Relaxed structures: P6/mmm YCu5(0001) on Fm-3m Pd(111)

1 cell of YCu5(0001) on 3 of Pd(111), with [2-1-10] along [1-21]; the film is strained by −4.4% and −4.4% in the plane and +3.5% along its normal. The learned potential PET-MAD placed the film on the substrate, for up to three pairs of terminations. DFT then relaxed up to 6 Å on each side of the interface, with the rest of the substrate held and the rest of the film rigid, and the same atoms of each slab alone.

The interface (15 Cu, 18 Pd and 3 Y atoms), relaxed in r2SCAN+rVV10:
36
Lattice="0 4.7731 0 -4.1336 -2.3866 0 0 0 38.4" pbc="T T F"
Pd -4.131 0.795 7.426
Pd -1.375 0.795 7.426
Pd -2.753 3.182 7.426
Pd -4.133 -0.799 9.681
Pd -2.755 1.588 9.681
Pd -1.377 3.974 9.681
Pd -2.756 0 11.909
Pd 0 0 11.909
Pd -1.378 2.387 11.909
Pd -2.755 -1.586 14.143
Pd -1.38 0.795 14.143
Pd -0.005 3.187 14.141
Pd -1.378 -0.792 16.404
Pd -2.758 1.595 16.381
Pd -0.001 1.597 16.381
Pd -4.125 -2.363 18.671
Pd -2.787 0.023 18.668
Pd -1.39 2.374 18.671
Cu -2.763 1.597 20.712
Cu -0.004 1.603 20.712
Y -1.383 -0.787 21.017
Cu -3.44 -1.978 22.845
Cu -3.453 0.409 22.844
Cu -1.38 1.59 22.845
Cu -4.129 -0.783 24.909
Cu -2.758 1.59 24.909
Y -1.377 -0.79 25.051
Cu -3.442 -1.984 27.012
Cu -3.446 0.404 27.015
Cu -1.376 1.595 27.014
Cu -4.127 -0.789 29.049
Cu -2.751 1.6 29.049
Y -1.371 -0.787 29.194
Cu -3.442 -1.982 31.085
Cu -3.449 0.405 31.085
Cu -1.377 1.591 31.085

The strained slab of P6/mmm YCu5(0001) alone (15 Cu and 3 Y atoms), relaxed in r2SCAN+rVV10:
18
Lattice="0 4.7731 0 -4.1336 -2.3866 0 0 0 24" pbc="T T F"
Cu -2.747 1.598 6.88
Cu -0.002 1.58 6.88
Y -1.374 3.976 6.856
Cu -3.44 0.396 8.931
Cu -1.374 1.589 8.941
Cu -3.441 2.783 8.941
Cu -4.127 -0.795 11.008
Cu -2.751 1.588 11.008
Y -1.372 3.976 10.95
Cu -3.44 0.398 13.07
Cu -1.37 1.588 13.069
Cu -3.436 2.783 13.067
Cu -4.121 -0.795 15.104
Cu -2.745 1.594 15.104
Y -1.365 3.979 15.249
Cu -3.443 0.399 17.14
Cu -1.371 1.584 17.14
Cu -3.436 2.784 17.14

The interface (15 Cu, 18 Pd and 3 Y atoms), relaxed in r2SCAN+rVV10:
36
Lattice="0 4.7731 0 -4.1336 -2.3866 0 0 0 38.4" pbc="T T F"
Pd -4.131 0.795 7.445
Pd -1.375 0.795 7.445
Pd -2.753 3.182 7.445
Pd -4.133 -0.799 9.7
Pd -2.755 1.588 9.7
Pd -1.377 3.974 9.7
Pd -2.756 0 11.928
Pd 0 0 11.928
Pd -1.378 2.387 11.928
Pd -2.758 -1.586 14.163
Pd -1.381 0.799 14.16
Pd -0.004 3.184 14.163
Pd -1.352 -0.774 16.415
Pd -2.782 1.609 16.402
Pd -0.003 1.563 16.416
Pd -2.771 0.015 18.572
Pd -1.395 2.399 18.572
Pd -0.013 0.012 19.342
Cu -2.082 -1.184 20.716
Cu -2.073 1.202 20.712
Cu -0.011 2.403 20.716
Y -0.008 0.009 22.512
Cu -2.76 0.016 22.791
Cu -1.39 2.39 22.791
Cu -2.071 -1.183 24.823
Cu -2.073 1.203 24.823
Cu -0.005 2.394 24.823
Cu -2.761 0.01 26.884
Y -0.003 0.006 26.927
Cu -1.382 2.395 26.883
Cu -2.069 -1.185 28.952
Cu -2.068 1.202 28.951
Cu -0.002 2.396 28.953
Cu -2.761 0.008 31.011
Y -0.007 0.008 31.029
Cu -1.384 2.393 31.009

The strained slab of P6/mmm YCu5(0001) alone (15 Cu and 3 Y atoms), relaxed in r2SCAN+rVV10:
18
Lattice="0 4.7731 0 -4.1336 -2.3866 0 0 0 24" pbc="T T F"
Cu -4.12 -0.005 6.834
Cu -2.056 1.192 6.838
Cu -2.051 3.579 6.834
Y -4.12 2.385 8.74
Cu -2.743 -0.003 8.879
Cu -1.363 2.386 8.879
Cu -4.12 -0.002 10.923
Cu -2.053 1.192 10.919
Cu -2.053 3.578 10.924
Cu -2.742 -0.001 12.982
Y -4.117 2.382 13.025
Cu -1.363 2.384 12.982
Cu -2.049 1.191 15.05
Cu -4.117 -0.002 15.051
Cu -2.05 3.578 15.051
Cu -2.742 -0.003 17.109
Y -4.121 2.384 17.127
Cu -1.365 2.382 17.107
